Relaxed crystal structures

AsSI (P21/c), relaxed in r2SCAN+D4:
{"group": "P2_1/c", "cell": {"a": 8.749, "b": 4.276, "c": 13.505, "beta": 134.7}, "sites": [["As", "4e", -0.0015, 0.3384, 0.3525], ["S", "4e", 0.2065, 0.0383, 0.8147], ["I", "4e", 0.3109, 0.4865, 0.0804]]}
